Relaxed structures: Pbca ZnSb(001) on Cmc21 K2S3(110)

1 cell of ZnSb(001) on 1 of K2S3(110), with [100] along [1-10]; the film is strained by −1.0% and −4.5% in the plane and +2.1% along its normal. The learned potential PET-MAD placed the film on the substrate, for up to three pairs of terminations. DFT then relaxed up to 6 Å on each side of the interface, with the rest of the substrate held and the rest of the film rigid, and the same atoms of each slab alone.

The interface (16 K, 24 S, 24 Sb and 24 Zn atoms), relaxed in r2SCAN+rVV10:
88
Lattice="6.1305 0 0 0 7.3464 0 0 0 60.48" pbc="T T F"
S 2.32 0.836 6.601
K 5.366 0.17 6.7
S 1.277 2.196 7.768
K 1.996 5.571 8.45
S 5.08 4.868 8.58
S 0.63 1.19 9.485
K 3.714 2.012 9.604
S 4.521 6.028 10.229
S 3.162 4.857 11.311
K 0.095 3.683 11.539
K 1.27 0.01 12.398
S 4.366 1.186 12.613
S 3.016 2.363 13.685
K 3.821 5.715 14.277
S 0.783 4.859 14.489
S 2.392 1.186 15.291
K 5.485 2.042 15.503
S 0.159 6.037 16.096
S 4.94 4.859 17.168
K 1.905 3.683 17.383
K 3.087 0.01 18.253
S 0.052 1.186 18.468
S 4.833 2.363 19.54
K 5.638 5.715 20.132
S 2.6 4.859 20.344
S 4.21 1.186 21.146
K 1.171 2.042 21.358
S 1.976 6.037 21.951
S 0.626 4.859 23.023
K 3.723 3.683 23.237
K 4.869 0.009 24.094
S 1.899 1.217 24.357
S 0.483 2.357 25.396
K 1.241 5.752 25.984
S 4.24 4.783 26.197
S 5.948 1.106 26.937
K 2.885 1.872 27.422
S 3.793 6.064 27.788
K 5.779 3.685 28.632
S 2.321 5.2 29.001
Sb 4.008 2.146 31.122
Zn 3.193 4.612 31.156
Sb 5.565 5.882 31.157
Zn 0.09 0.847 31.874
Sb 1.156 4.704 33.022
Sb 2.385 1.038 33.084
Zn 3.758 6.175 33.158
Zn 5.56 2.781 33.32
Zn 0.549 6.115 35.138
Zn 2.973 2.473 35.171
Sb 5.473 1.079 35.371
Sb 4.18 4.78 35.352
Sb 1.102 2.352 37.132
Sb 2.406 6.022 37.131
Zn 3.557 1 37.276
Zn 6.075 4.674 37.273
Zn 0.488 1.001 39.315
Zn 3.013 4.675 39.32
Sb 4.165 2.349 39.463
Sb 5.472 6.021 39.461
Sb 2.403 1.151 41.266
Sb 1.099 4.822 41.266
Zn 6.075 2.499 41.41
Zn 3.563 6.176 41.408
Zn 3.011 2.501 43.449
Zn 0.499 6.177 43.451
Sb 5.47 1.152 43.599
Sb 4.166 4.826 43.594
Sb 1.102 2.352 45.402
Sb 2.406 6.022 45.401
Zn 3.557 1 45.546
Zn 6.075 4.674 45.543
Zn 0.488 1.001 47.585
Zn 3.013 4.675 47.59
Sb 4.165 2.349 47.733
Sb 5.472 6.021 47.73
Sb 2.371 1.112 49.505
Sb 1.131 4.784 49.508
Zn 6.011 2.487 49.707
Zn 3.624 6.166 49.701
Zn 2.555 2.729 51.592
Zn 0.951 6.399 51.596
Sb 5.487 1.068 51.841
Sb 4.144 4.748 51.834
Zn 3.161 0.698 52.956
Zn 0.335 4.373 52.957
Sb 1.059 2.111 53.838
Sb 2.445 5.778 53.837

The strained slab of Pbca ZnSb(001) alone (24 Sb and 24 Zn atoms), relaxed in r2SCAN+rVV10:
48
Lattice="6.1305 0 0 0 7.3464 0 0 0 35.84" pbc="T T F"
Sb 4.046 2.07 6.53
Sb 5.564 5.745 6.534
Zn 0.06 0.698 7.382
Zn 3.416 4.37 7.375
Sb 2.392 1.007 8.536
Sb 1.087 4.677 8.537
Zn 5.577 2.688 8.76
Zn 4.023 6.358 8.757
Zn 2.939 2.426 10.641
Zn 0.548 6.101 10.641
Sb 5.445 1.048 10.857
Sb 4.173 4.722 10.854
Sb 1.093 2.309 12.62
Sb 2.397 5.979 12.619
Zn 3.548 0.957 12.764
Zn 6.066 4.631 12.761
Zn 0.479 0.958 14.803
Zn 3.003 4.632 14.809
Sb 5.463 5.978 14.949
Sb 4.155 2.307 14.951
Sb 2.393 1.108 16.754
Sb 1.09 4.779 16.754
Zn 6.066 2.456 16.898
Zn 3.553 6.133 16.897
Zn 3.002 2.458 18.937
Zn 0.489 6.134 18.94
Sb 5.46 1.109 19.087
Sb 4.156 4.783 19.083
Sb 1.093 2.309 20.89
Sb 2.397 5.979 20.889
Zn 3.548 0.957 21.034
Zn 6.066 4.631 21.031
Zn 0.479 0.958 23.073
Zn 3.003 4.632 23.078
Sb 4.155 2.307 23.221
Sb 5.463 5.978 23.219
Sb 2.361 1.069 24.994
Sb 1.121 4.741 24.996
Zn 6.002 2.445 25.195
Zn 3.615 6.123 25.189
Zn 2.546 2.687 27.08
Zn 0.941 6.356 27.084
Sb 5.478 1.026 27.329
Sb 4.134 4.706 27.323
Zn 3.151 0.655 28.444
Zn 0.325 4.33 28.446
Sb 1.05 2.069 29.326
Sb 2.436 5.735 29.326
